Relaxed structures: P63/mmc Zn(0001) on I4/mmm MoSi2(110)

3 cells of Zn(0001) on 1 of MoSi2(110), with [01-10] along [1-11]; the film is strained by −0.6% and −0.8% in the plane and +2.0% along its normal. The learned potential PET-MAD placed the film on the substrate, for up to three pairs of terminations. DFT then relaxed up to 6 Å on each side of the interface, with the rest of the substrate held and the rest of the film rigid, and the same atoms of each slab alone.

The interface (Mo6Si12Zn15), relaxed in r2SCAN+rVV10:
33
Lattice="4.5156 0 0 -2.251 3.9146 0 0 0 36" pbc="T T F"
Si 3.409 0.65 6.545
Si -1.139 3.278 6.548
Mo 1.136 1.962 6.63
Mo 0.001 0.001 8.815
Si 2.251 1.311 8.774
Si 0.015 2.605 8.774
Si 3.398 0.646 11.04
Mo 1.132 1.957 11.04
Si -1.134 3.268 11.04
Mo 0.003 0.005 13.291
Si 2.252 1.316 13.296
Si 0.019 2.608 13.296
Mo 1.139 1.969 15.539
Si 3.405 0.656 15.556
Si -1.128 3.279 15.556
Mo 0 0 17.752
Si 2.267 1.31 17.796
Si 0.006 2.618 17.796
Zn 1.47 2.537 20.021
Zn 3.738 1.266 20.123
Zn -0.762 3.87 20.122
Zn 2.248 1.291 22.377
Zn 0.002 2.59 22.375
Zn 2.253 3.889 22.603
Zn 3.756 1.267 24.854
Zn 1.501 2.572 24.854
Zn -0.755 3.877 24.854
Zn 2.252 1.266 27.18
Zn -0.004 2.571 27.18
Zn 2.257 3.876 27.18
Zn 3.754 1.269 29.59
Zn 1.499 2.574 29.59
Zn -0.757 3.879 29.59

The strained slab of P63/mmc Zn(0001) alone (Zn15), relaxed in r2SCAN+rVV10:
15
Lattice="4.5156 0 0 -2.251 3.9146 0 0 0 23.04" pbc="T T F"
Zn -0.731 1.295 6.775
Zn 1.529 2.6 6.777
Zn -0.727 3.905 6.777
Zn 0.031 0.009 9.206
Zn 2.291 1.314 9.206
Zn 0.035 2.618 9.208
Zn -0.726 1.303 11.509
Zn 1.534 2.608 11.509
Zn -0.722 3.913 11.509
Zn 2.285 1.301 13.835
Zn 0.029 2.606 13.835
Zn -2.226 3.911 13.835
Zn 1.527 0 16.245
Zn -0.728 1.304 16.245
Zn 1.532 2.609 16.245
